Relaxed point defects in NaNbN2 (P2/c)

Each is one defect in a periodic cell, named by the atoms that it adds and removes. Nearby atoms may have rearranged, and its site needn't be the most stable one. Unless it was free, the lattice is the bulk crystal's, which may come from another functional.

N in place of one Nb atom (N37Na18Nb17, charge -3, atomic moments summing to 0.7 μB), loosely relaxed in r2SCAN:
72
Lattice="0 9.4591 0 7.5516 3.153 -5.2332 -2.5979 3.153 -10.4357" pbc="T T T"
Na 4.606 10.164 -14.371
Na 4.588 13.373 -14.371
Na 4.522 7.135 -14.327
N 2.431 7.175 -13.193
N 2.433 10.296 -13.16
N 2.439 13.412 -13.162
Na 3.828 5.596 -11.842
Nb 0.996 13.575 -11.826
Nb 0.796 7.068 -11.674
Na 3.658 8.719 -11.687
Na 3.741 11.82 -11.747
Nb 0.662 10.399 -11.593
N 1.785 5.606 -10.779
N -1.141 3.908 -10.62
N -0.863 7.267 -10.491
N 1.534 8.71 -10.525
N 1.502 11.878 -10.516
N 5.045 13.465 -10.401
N 5.017 7.098 -10.294
N -0.847 10.289 -10.349
N 4.963 10.278 -10.297
N -0.629 4.672 -9.883
Nb 5.886 5.455 -9.176
Nb -0.093 8.489 -9.21
Nb 5.849 8.506 -9.18
Nb 5.783 11.603 -9.175
Na 2.832 4.003 -9.137
Na 2.832 7.04 -9.105
Na 2.877 10.182 -9.117
Nb 0.108 11.696 -8.822
N 6.64 7.143 -7.963
N 6.632 4.023 -7.88
N 6.637 10.306 -7.944
N 0.765 3.784 -7.778
N 0.733 7.248 -7.834
N 0.815 10.264 -7.83
N -1.629 11.815 -7.761
N 4.222 11.769 -7.764
N 4.18 5.456 -7.735
N -1.68 8.629 -7.744
N 4.221 8.661 -7.704
N -1.804 5.505 -7.543
Nb -0.876 4.091 -6.654
Nb -0.826 7.123 -6.69
Nb 5.089 4.162 -6.585
Na 2.036 5.534 -6.563
Nb 4.92 10.328 -6.577
Na 2.065 8.717 -6.481
Nb 5.025 7.237 -6.422
Nb -0.883 10.233 -6.371
Na 2.088 11.851 -6.44
N 5.864 5.527 -5.384
N -0.109 5.478 -5.295
N 5.849 8.638 -5.334
N -0.116 8.667 -5.305
N 5.829 11.767 -5.28
N -0.086 2.236 -5.203
N 3.411 10.345 -5.166
N 3.4 3.957 -5.084
N 3.414 7.164 -5.15
Nb 4.256 2.368 -4.077
Na 1.226 7.073 -3.972
Na 1.242 3.915 -3.918
Nb 4.096 5.434 -3.787
Nb 4.206 8.533 -3.806
Na 1.273 10.205 -3.842
N 2.562 5.539 -2.599
N 2.592 8.61 -2.581
N 2.577 2.34 -2.45
Na 0.407 2.536 -1.383
Na 0.411 5.603 -1.372
Na 0.348 8.626 -1.373

N in place of one Nb atom (N37Na18Nb17, charge -5, atomic moments summing to 0.7 μB), loosely relaxed in r2SCAN:
72
Lattice="0 9.4591 0 7.5516 3.153 -5.2332 -2.5979 3.153 -10.4357" pbc="T T T"
Na 4.591 13.374 -14.397
Na 4.567 7.158 -14.339
Na 4.632 10.183 -14.348
N 2.489 7.171 -13.189
N 2.415 13.426 -13.155
N 2.456 10.302 -13.149
Na 3.82 5.597 -11.839
Na 3.721 11.862 -11.751
Nb 0.896 13.631 -11.76
Na 3.67 8.699 -11.659
Nb 0.691 7.123 -11.636
Nb 0.63 10.326 -11.63
N 1.784 5.6 -10.792
N -1.179 3.693 -10.596
N -0.859 7.286 -10.461
N 1.551 8.687 -10.497
N 1.522 11.831 -10.516
N -0.86 10.28 -10.409
N 4.979 10.329 -10.369
N 4.987 13.432 -10.346
N 4.961 7.099 -10.226
N -0.44 4.449 -9.837
Nb 5.843 5.425 -9.305
Nb 5.849 11.715 -9.323
Nb -0.056 11.955 -9.172
Na 2.805 3.999 -9.116
Na 2.823 7.033 -9.093
Nb -0.007 8.481 -9.084
Nb 5.819 8.478 -9.094
Na 2.845 10.256 -9.135
N 6.6 4.037 -7.905
N 6.658 7.177 -7.937
N 0.73 10.262 -7.886
N 6.607 10.326 -7.942
N 0.752 7.254 -7.797
N -1.641 2.395 -7.746
N 4.144 5.478 -7.713
N -1.678 8.712 -7.748
N 4.217 8.693 -7.719
N 4.174 11.805 -7.747
N 0.844 3.795 -7.641
N -1.787 5.52 -7.519
Nb -0.795 10.199 -6.672
Nb 4.973 10.394 -6.689
Nb -0.714 3.951 -6.628
Nb 5.042 4.165 -6.649
Nb -0.883 6.926 -6.595
Na 2.053 5.554 -6.517
Na 2.077 8.736 -6.46
Nb 5.011 7.246 -6.356
Na 2.087 11.801 -6.447
N 5.831 5.53 -5.355
N -0.092 5.547 -5.279
N 5.863 8.609 -5.294
N -0.094 8.76 -5.251
N 5.844 11.746 -5.295
N -0.095 2.341 -5.231
N 3.397 7.198 -5.165
N 3.403 10.346 -5.151
N 3.407 3.961 -5.068
Nb 4.292 2.266 -4.087
Na 1.243 7.081 -3.959
Na 1.257 3.918 -3.899
Na 1.247 10.253 -3.856
Nb 4.194 5.344 -3.807
Nb 4.207 8.538 -3.766
N 2.597 5.525 -2.555
N 2.573 8.583 -2.599
N 2.538 2.347 -2.432
Na 0.334 8.626 -1.444
Na 0.404 2.434 -1.286
Na 0.395 5.597 -1.338

N in place of one Nb atom (N37Na18Nb17, charge -7, atomic moments summing to 0.9 μB), loosely relaxed in r2SCAN:
72
Lattice="0 9.4591 0 7.5516 3.153 -5.2332 -2.5979 3.153 -10.4357" pbc="T T T"
Na 4.596 7.141 -14.384
Na 4.59 13.402 -14.421
Na 4.632 10.184 -14.329
N 2.481 7.144 -13.213
N 2.463 13.414 -13.173
N 2.474 10.301 -13.118
Na 3.805 5.584 -11.853
Na 3.67 8.679 -11.671
Nb 0.628 10.167 -11.655
Na 3.727 11.863 -11.743
Nb 0.729 6.986 -11.613
Nb 0.777 13.463 -11.594
N 1.795 5.626 -10.772
N -1.173 3.694 -10.711
N -0.878 7.271 -10.455
N 1.57 8.695 -10.496
N 1.569 11.818 -10.526
N -0.853 10.266 -10.416
N 4.985 10.327 -10.362
N 4.972 13.427 -10.337
N 4.97 7.096 -10.244
N -0.46 4.443 -9.818
Nb 5.811 5.432 -9.335
Nb 5.885 11.707 -9.311
Nb -0.046 11.992 -9.236
Na 2.815 3.998 -9.12
Na 2.822 7.036 -9.102
Nb -0.027 8.447 -9.106
Na 2.846 10.269 -9.12
Nb 5.753 8.5 -9.041
N 6.599 10.307 -7.951
N 6.609 4.046 -7.911
N 6.656 7.19 -7.937
N 0.752 10.267 -7.877
N 0.764 7.251 -7.79
N -1.675 8.725 -7.763
N 0.863 3.788 -7.657
N 4.153 5.481 -7.739
N 4.205 8.656 -7.74
N -1.659 11.841 -7.742
N 4.171 11.838 -7.709
N -1.79 5.534 -7.497
Nb -0.7 3.966 -6.658
Nb 5.043 4.152 -6.673
Nb -0.798 10.252 -6.732
Nb -0.861 6.93 -6.568
Na 2.065 5.563 -6.547
Na 2.086 8.744 -6.462
Nb 5.002 10.493 -6.548
Na 2.095 11.815 -6.422
Nb 5.005 7.273 -6.337
N -0.065 5.543 -5.325
N 5.82 5.546 -5.339
N 5.878 8.635 -5.297
N 5.825 11.782 -5.323
N -0.099 2.345 -5.246
N -0.089 8.74 -5.234
N 3.386 4.016 -5.098
N 3.405 7.198 -5.15
N 3.408 10.348 -5.13
Na 1.258 7.094 -3.961
Nb 4.163 2.228 -3.858
Na 1.23 3.968 -3.914
Nb 4.178 5.323 -3.876
Na 1.232 10.261 -3.857
Nb 4.231 8.561 -3.69
N 2.588 5.596 -2.57
N 2.576 8.618 -2.591
N 2.562 2.417 -2.536
Na 0.355 8.596 -1.468
Na 0.412 2.436 -1.315
Na 0.396 5.576 -1.345

N in place of one Nb atom (N37Na18Nb17, charge +1, atomic moments summing to 0.6 μB), loosely relaxed in r2SCAN:
72
Lattice="0 9.4591 0 7.5516 3.153 -5.2332 -2.5979 3.153 -10.4357" pbc="T T T"
Na 4.55 10.158 -14.38
Na 4.518 13.344 -14.377
Na 4.518 7.096 -14.304
N 2.412 7.149 -13.198
N 2.452 13.461 -13.165
N 2.335 10.305 -13.129
N 5.66 8.676 -12.746
Nb 0.705 10.389 -11.899
Na 3.816 5.556 -11.842
Na 3.729 11.826 -11.788
Nb 1.067 13.533 -11.847
Nb 0.907 7.117 -11.596
Na 3.621 8.751 -11.648
N 1.77 5.531 -10.752
N -0.835 7.214 -10.471
N 1.566 8.584 -10.485
N 1.436 11.855 -10.529
N -0.916 10.245 -10.355
N 5.093 13.455 -10.365
N 4.992 7.14 -10.321
N 4.992 10.314 -10.321
N -0.792 4.348 -10.015
Nb 5.847 11.694 -9.284
Na 2.964 3.943 -9.212
Na 2.878 10.181 -9.157
N -0.034 4.456 -9.112
Na 2.866 7.006 -9.098
Nb -0.077 8.436 -9.116
Nb -0.068 11.433 -9.143
Nb 5.87 5.411 -9.021
Nb 5.903 8.627 -9.029
N 0.726 4.351 -8.211
N 6.62 10.268 -7.97
N 6.66 4.037 -7.861
N 6.643 7.13 -7.914
N 0.777 10.24 -7.92
N 0.708 7.216 -7.799
N -1.703 8.582 -7.782
N 4.243 8.611 -7.759
N 4.243 5.452 -7.749
N 4.191 11.791 -7.749
N -1.549 11.851 -7.749
Nb -1.026 7.093 -6.664
Nb 4.954 10.447 -6.594
Nb 5.101 4.085 -6.473
Na 2.038 5.603 -6.509
Nb 5.003 7.211 -6.523
Na 2.044 8.734 -6.528
Na 2.066 11.868 -6.517
Nb -1.158 4.09 -6.388
Nb -0.839 10.391 -6.385
N 5.806 11.791 -5.355
N -0.079 2.335 -5.265
N -0.134 5.425 -5.297
N 5.804 5.487 -5.31
N 5.787 8.584 -5.291
N -0.129 8.693 -5.296
N 3.387 7.186 -5.181
N 3.404 10.286 -5.162
N 3.379 3.965 -5.098
Nb 4.076 2.339 -3.992
Na 1.214 7.07 -4.001
Nb 4.177 8.564 -4.036
Na 1.236 3.925 -3.881
Na 1.247 10.206 -3.876
Nb 4.153 5.389 -3.806
N 2.621 2.251 -2.555
N 2.545 8.643 -2.563
N 2.587 5.544 -2.534
Na 0.373 8.648 -1.374
Na 0.492 2.465 -1.289
Na 0.409 5.567 -1.315

Na in place of one N atom (N35Na19Nb18, charge +2), loosely relaxed in r2SCAN:
72
Lattice="0 9.4591 0 7.5516 3.153 -5.2332 -2.5979 3.153 -10.4357" pbc="T T T"
Na 4.56 10.173 -14.389
Na 4.547 13.363 -14.339
Na 4.358 6.913 -13.915
N 2.371 10.284 -13.155
N 2.345 7.161 -13.086
N 2.416 13.48 -13.113
Na 3.737 11.848 -11.769
Nb 0.961 13.478 -11.848
Nb 0.746 7.262 -11.731
Na 3.687 8.774 -11.712
Nb 0.72 10.414 -11.74
Na 3.715 5.535 -11.633
N 1.507 5.43 -10.506
N 1.543 8.616 -10.502
N 1.522 11.823 -10.536
N -0.853 7.118 -10.364
N 5.051 7.166 -10.422
N 5.04 10.302 -10.386
N -0.839 10.281 -10.329
N 5.081 13.465 -10.337
Na 2.929 7.085 -9.174
Nb 5.893 8.547 -9.245
Nb -0.137 8.607 -9.199
Na 2.927 3.895 -9.124
Nb 5.94 5.383 -9.054
Na 2.911 10.173 -9.142
Nb 5.785 11.657 -9.149
Nb 0.146 5.55 -9.016
Nb 0.063 11.656 -8.992
N 0.722 3.939 -7.977
N 6.6 7.163 -7.965
N 6.598 10.26 -7.975
N 0.749 7.096 -7.932
N 0.77 10.259 -7.916
N 6.699 4.02 -7.845
N -1.676 5.447 -7.801
N -1.71 8.599 -7.76
N 4.191 8.614 -7.77
N 4.255 5.479 -7.724
N -1.626 11.77 -7.728
N 4.252 11.785 -7.746
Nb -0.978 4.074 -6.595
Nb -0.911 7.267 -6.57
Nb 4.931 7.266 -6.643
Nb 5.002 4.095 -6.478
Na 2.081 5.543 -6.484
Na 2.046 8.713 -6.549
Nb 5.046 10.408 -6.504
Na 2.072 11.854 -6.516
Nb -0.899 10.364 -6.394
N -0.078 2.28 -5.254
N -0.106 5.448 -5.323
N -0.11 8.629 -5.33
N 5.788 8.626 -5.331
N 5.865 11.771 -5.312
N 5.858 5.392 -5.242
N 3.417 10.301 -5.16
N 3.42 3.958 -5.11
N 3.405 7.147 -5.14
Nb 4.06 2.297 -3.976
Na 1.261 3.954 -4.002
Na 1.258 7.033 -3.988
Nb 4.237 8.509 -4.006
Na 1.26 10.164 -3.903
Nb 4.279 5.427 -3.847
N 2.601 2.286 -2.547
N 2.567 5.482 -2.52
N 2.571 8.661 -2.496
Na 0.511 2.805 -1.569
Na 0.435 8.364 -1.53
Na 0.376 5.562 -1.307
Na 0.309 0.906 -0.305

Na in place of one N atom (N35Na19Nb18, charge +4), loosely relaxed in r2SCAN:
72
Lattice="0 9.4591 0 7.5516 3.153 -5.2332 -2.5979 3.153 -10.4357" pbc="T T T"
Na 4.511 10.165 -14.357
Na 4.533 13.351 -14.341
Na 4.272 6.783 -13.885
N 2.303 7.176 -13.065
N 2.334 10.255 -13.146
N 2.474 13.515 -13.11
Nb 1.018 13.46 -11.946
Na 3.705 8.762 -11.771
Na 3.751 11.83 -11.767
Nb 0.769 10.424 -11.717
Na 3.72 5.515 -11.605
Nb 0.882 7.189 -11.65
Na -2.197 4.337 -10.561
N 1.453 5.446 -10.518
N 1.53 8.625 -10.521
N 1.511 11.843 -10.542
N 5.031 7.147 -10.436
N 5.067 10.293 -10.388
N -0.864 7.07 -10.285
N -0.831 10.268 -10.293
N 5.07 13.46 -10.349
Nb 5.733 8.543 -9.266
Nb -0.257 8.639 -9.203
Na 2.911 10.161 -9.155
Na 2.916 3.91 -9.106
Nb 5.934 5.388 -9.106
Na 2.924 7.071 -9.134
Nb 0.129 5.659 -8.956
Nb 5.757 11.708 -9.017
Nb 0.112 11.635 -8.936
N 0.734 3.934 -7.96
N -1.675 5.328 -7.952
N 6.592 7.177 -8.005
N 6.682 3.98 -7.898
N 0.793 7.09 -7.926
N 0.812 10.248 -7.915
N 6.617 10.305 -7.928
N 4.229 8.597 -7.794
N -1.601 11.726 -7.781
N 4.231 11.724 -7.779
N 4.26 5.491 -7.706
N -1.656 8.613 -7.741
Nb 5.018 7.205 -6.657
Nb -0.91 4.063 -6.619
Na 2.082 8.7 -6.567
Na 2.111 5.534 -6.492
Nb 5.096 10.369 -6.486
Na 2.099 11.832 -6.526
Nb 5.069 4.142 -6.436
Nb -0.879 7.261 -6.407
Nb -0.955 10.334 -6.42
N -0.145 5.483 -5.395
N -0.062 8.64 -5.358
N -0.115 2.297 -5.287
N 5.91 5.462 -5.345
N 5.78 8.638 -5.329
N 5.844 11.783 -5.297
N 3.422 3.948 -5.117
N 3.393 7.113 -5.124
N 3.422 10.278 -5.147
Na 1.206 3.969 -4.065
Nb 4.198 8.489 -4.053
Nb 4.025 2.325 -4.036
Na 1.21 7.043 -3.956
Na 1.253 10.152 -3.931
Nb 4.07 5.45 -3.77
N 2.589 2.224 -2.557
N 2.534 5.446 -2.538
N 2.599 8.673 -2.486
Na 0.557 2.883 -1.68
Na 0.437 8.447 -1.474
Na 0.39 5.585 -1.342

Na in place of one N atom (N35Na19Nb18, charge +3, atomic moments summing to 0.5 μB), loosely relaxed in r2SCAN:
72
Lattice="0 9.4591 0 7.5516 3.153 -5.2332 -2.5979 3.153 -10.4357" pbc="T T T"
Na 4.496 10.259 -14.325
Na 4.533 13.31 -14.348
Na 4.258 6.604 -13.959
N 2.344 10.27 -13.154
N 2.326 7.164 -13.083
N 2.435 13.502 -13.114
Nb 0.977 13.466 -11.896
Na 3.707 8.75 -11.782
Nb 0.744 10.407 -11.751
Na 3.747 11.838 -11.757
Nb 0.798 7.242 -11.682
Na 3.696 5.526 -11.602
N 1.517 5.436 -10.516
N 1.539 8.61 -10.531
N 1.514 11.817 -10.541
N 5.036 7.145 -10.438
N 5.076 10.287 -10.383
N 5.069 13.459 -10.359
N -0.859 7.05 -10.324
N -0.833 10.251 -10.305
Na -2.181 4.805 -10.204
Nb 5.814 8.523 -9.296
Na 2.934 7.096 -9.171
Nb -0.214 8.613 -9.169
Na 2.918 10.156 -9.168
Na 2.932 3.879 -9.113
Nb 5.891 5.386 -9.099
Nb 0.222 5.595 -8.987
Nb 0.083 11.634 -9.002
Nb 5.782 11.686 -9.045
N 0.74 3.929 -7.951
N 6.594 7.169 -7.997
N 6.663 3.989 -7.898
N -1.675 5.361 -7.914
N 0.796 7.101 -7.934
N 0.785 10.238 -7.944
N 6.636 10.318 -7.913
N -1.67 8.584 -7.753
N 4.219 8.607 -7.796
N 4.24 11.728 -7.784
N 4.262 5.476 -7.724
N -1.607 11.741 -7.746
Nb -0.956 4.054 -6.672
Nb 4.971 7.239 -6.666
Na 2.07 8.705 -6.576
Na 2.117 5.531 -6.48
Nb 5.086 10.364 -6.506
Na 2.092 11.833 -6.54
Nb 5.081 4.113 -6.445
Nb -0.867 7.25 -6.442
Nb -0.912 10.359 -6.396
N -0.134 5.476 -5.384
N -0.089 2.268 -5.263
N 5.833 5.449 -5.276
N -0.071 8.627 -5.345
N 5.775 8.627 -5.339
N 5.815 11.771 -5.313
N 3.387 7.135 -5.153
N 3.399 10.27 -5.161
N 3.422 3.95 -5.122
Na 1.228 3.981 -4.066
Nb 4.007 2.294 -4.028
Nb 4.177 8.493 -4.043
Na 1.231 7.044 -3.925
Na 1.245 10.13 -3.925
Nb 4.191 5.416 -3.805
N 2.597 2.232 -2.567
N 2.557 5.456 -2.528
N 2.587 8.653 -2.506
Na 0.536 2.723 -1.775
Na 0.423 8.592 -1.373
Na 0.39 5.569 -1.331

Na in place of one Nb atom (N36Na19Nb17, charge -4), loosely relaxed in r2SCAN:
72
Lattice="0 9.4591 0 7.5516 3.153 -5.2332 -2.5979 3.153 -10.4357" pbc="T T T"
Na 4.567 7.085 -14.375
Na 4.553 13.359 -14.39
Na 4.577 10.174 -14.34
N 2.452 7.15 -13.177
N 2.378 13.398 -13.19
N 2.423 10.293 -13.12
Na 3.741 5.56 -11.826
Na 3.712 11.873 -11.75
Na 3.697 8.708 -11.683
Nb 0.737 13.594 -11.697
Nb 0.743 7.178 -11.641
Nb 0.691 10.37 -11.64
N 1.665 5.518 -10.714
N -0.849 7.274 -10.451
N 1.578 8.636 -10.518
N 1.573 11.778 -10.509
N -0.858 3.807 -10.446
N -0.832 10.253 -10.373
N 4.976 10.323 -10.355
N 5.011 13.42 -10.356
N 5.052 7.082 -10.297
Nb 5.829 11.656 -9.286
Na 2.852 3.924 -9.151
Nb 5.803 5.375 -9.241
Na -0.053 5.542 -9.134
Na 2.868 7.05 -9.123
Nb -0.08 8.594 -9.123
Na 2.852 10.213 -9.125
Nb -0.078 11.996 -9.138
Nb 5.85 8.475 -9.037
N 6.629 4.025 -7.882
N 6.679 7.153 -7.915
N 0.709 10.25 -7.886
N 6.614 10.28 -7.937
N 0.727 3.805 -7.824
N 4.191 5.437 -7.765
N 0.735 7.278 -7.816
N -1.698 8.625 -7.762
N -1.706 11.764 -7.766
N 4.238 8.629 -7.747
N 4.187 11.785 -7.745
N -1.778 5.509 -7.554
Nb -0.841 4.128 -6.561
Nb 5.072 4.119 -6.613
Nb -0.854 7.146 -6.628
Nb -0.798 10.379 -6.619
Nb 4.989 10.424 -6.614
Na 2.065 5.536 -6.53
Na 2.076 8.728 -6.486
Na 2.059 11.847 -6.509
Nb 5 7.234 -6.371
N -0.097 2.253 -5.266
N -0.076 5.472 -5.3
N 5.821 5.504 -5.347
N -0.117 8.616 -5.269
N 5.84 8.594 -5.281
N 5.802 11.747 -5.319
N 3.4 7.174 -5.171
N 3.378 10.323 -5.181
N 3.393 3.966 -5.108
Nb 4.163 2.208 -3.995
Na 1.241 3.874 -3.914
Nb 4.165 5.306 -3.851
Na 1.252 7.034 -3.943
Na 1.214 10.18 -3.892
Nb 4.226 8.525 -3.776
N 2.556 2.306 -2.55
N 2.599 5.464 -2.559
N 2.566 8.553 -2.567
Na 0.436 2.409 -1.295
Na 0.418 5.579 -1.327
Na 0.395 8.673 -1.345

Nb in place of one N atom (N35Na18Nb19, charge +4), loosely relaxed in r2SCAN:
72
Lattice="0 9.4591 0 7.5516 3.153 -5.2332 -2.5979 3.153 -10.4357" pbc="T T T"
Na 4.552 13.388 -14.403
Na 4.304 10.837 -14.052
Na 4.294 6.528 -14.008
N 2.311 10.269 -13.176
N 2.35 7.173 -13.061
N 2.428 13.447 -13.128
Nb 0.946 13.444 -11.925
Nb 0.867 7.142 -11.815
Na 3.738 8.717 -11.816
Na 3.697 5.504 -11.653
Nb 0.721 10.382 -11.657
Na 3.696 11.829 -11.626
N 1.489 11.832 -10.551
N 1.57 5.462 -10.544
N 1.488 8.645 -10.547
N 5.056 7.09 -10.414
N 5.09 10.241 -10.371
N 5.032 13.419 -10.369
N -0.996 7.05 -10.29
N -0.85 10.249 -10.339
Nb -2.206 5.52 -9.882
Nb 5.821 8.579 -9.275
Na 2.932 7.134 -9.184
Nb -0.097 8.558 -9.201
Na 2.917 3.828 -9.104
Nb 5.715 5.383 -9.148
Na 2.904 10.158 -9.149
Nb 0.342 5.504 -9.004
Nb 0.006 11.616 -8.984
Nb 5.752 11.695 -9.028
N -1.789 5.298 -8.065
N 6.615 7.156 -7.97
N 6.615 13.384 -7.985
N 0.749 3.887 -7.944
N 0.774 7.091 -7.883
N 0.786 10.248 -7.921
N 6.626 10.278 -7.928
N 4.227 8.592 -7.784
N 4.242 11.729 -7.781
N 4.284 5.471 -7.714
N -1.634 8.662 -7.657
N -1.62 11.708 -7.718
Nb 5.063 7.238 -6.68
Na 2.095 8.688 -6.586
Na 2.117 11.803 -6.572
Nb 5.185 4.035 -6.457
Na 2.164 5.518 -6.489
Nb -0.99 10.209 -6.507
Nb 5.094 10.289 -6.506
Nb -0.801 3.827 -6.436
Nb -0.759 7.237 -6.428
N -0.128 5.454 -5.385
N -0.039 8.622 -5.355
N 5.752 8.659 -5.351
N -0.101 2.372 -5.318
N 5.996 5.432 -5.278
N 5.789 11.755 -5.321
N 3.489 3.944 -5.155
N 3.362 10.27 -5.171
N 3.397 7.065 -5.116
Nb 4.038 2.288 -4.077
Na 1.259 4 -4.045
Nb 4.082 8.504 -3.992
Na 1.222 10.133 -4.029
Na 1.204 7.059 -3.88
Nb 4.093 5.495 -3.831
N 2.643 2.311 -2.564
N 2.565 5.408 -2.579
N 2.577 8.69 -2.515
Na 0.509 2.409 -2.072
Na 0.419 5.524 -1.344
Na 0.432 8.699 -1.312

Nb in place of one Na atom (N36Na17Nb19, charge +4), loosely relaxed in r2SCAN:
72
Lattice="0 9.4591 0 7.5516 3.153 -5.2332 -2.5979 3.153 -10.4357" pbc="T T T"
Nb 4.374 7.158 -14.389
Na 4.591 10.29 -14.371
Na 4.552 13.288 -14.351
N 2.711 7.089 -13.262
N 2.419 10.291 -13.144
N 2.359 13.43 -13.09
Nb 0.86 13.472 -11.857
Nb 0.691 10.341 -11.774
Na 3.654 5.553 -11.687
Na 3.684 8.752 -11.694
Na 3.707 11.833 -11.697
Nb 0.69 7.152 -11.561
N 1.449 5.454 -10.538
N 1.545 8.575 -10.481
N 1.495 11.781 -10.524
N -0.84 7.15 -10.377
N 5.02 7.159 -10.362
N -0.849 10.292 -10.428
N 5.011 13.486 -10.364
N -1.082 3.921 -10.29
N 5.074 10.322 -10.304
Nb -0.085 11.692 -9.257
Nb -0.189 5.313 -9.163
Nb 5.825 5.386 -9.218
Nb 5.82 8.568 -9.217
Na 2.842 3.91 -9.13
Na 2.87 7.022 -9.11
Na 2.9 10.23 -9.101
Nb 0.025 8.559 -9.012
Nb 5.868 11.705 -9.033
N 6.632 4.017 -7.966
N -1.951 5.231 -7.955
N 0.634 3.998 -7.95
N 0.658 7.103 -7.882
N 6.626 7.199 -7.936
N 0.636 10.292 -7.944
N 6.668 10.324 -7.903
N -1.857 11.774 -7.814
N 4.264 5.512 -7.68
N -1.682 8.636 -7.708
N 4.239 8.642 -7.734
N 4.303 11.848 -7.641
Nb 5.044 7.295 -6.662
Nb 5.013 4.052 -6.612
Nb -1.061 10.398 -6.645
Na 2.042 11.853 -6.56
Nb -0.913 4.006 -6.506
Na 2.046 5.549 -6.534
Na 2.102 8.752 -6.486
Nb -0.851 7.307 -6.408
Nb 5.191 10.396 -6.388
N -0.179 2.375 -5.4
N -0.163 5.473 -5.379
N -0.097 8.643 -5.292
N 5.831 8.665 -5.333
N 6.087 5.275 -5.17
N 3.505 10.357 -5.165
N 6.011 11.821 -5.217
N 3.483 3.974 -5.105
N 3.511 7.054 -5.09
Na 1.238 10.221 -3.978
Nb 4.108 2.311 -3.928
Na 1.227 3.919 -3.927
Nb 4.15 5.451 -3.897
Na 1.257 7.052 -3.925
Nb 4.29 8.5 -3.914
N 2.621 2.325 -2.567
N 2.607 8.61 -2.56
N 2.684 5.442 -2.542
Na 0.432 2.424 -1.404
Na 0.469 8.734 -1.387
Na 0.436 5.552 -1.324
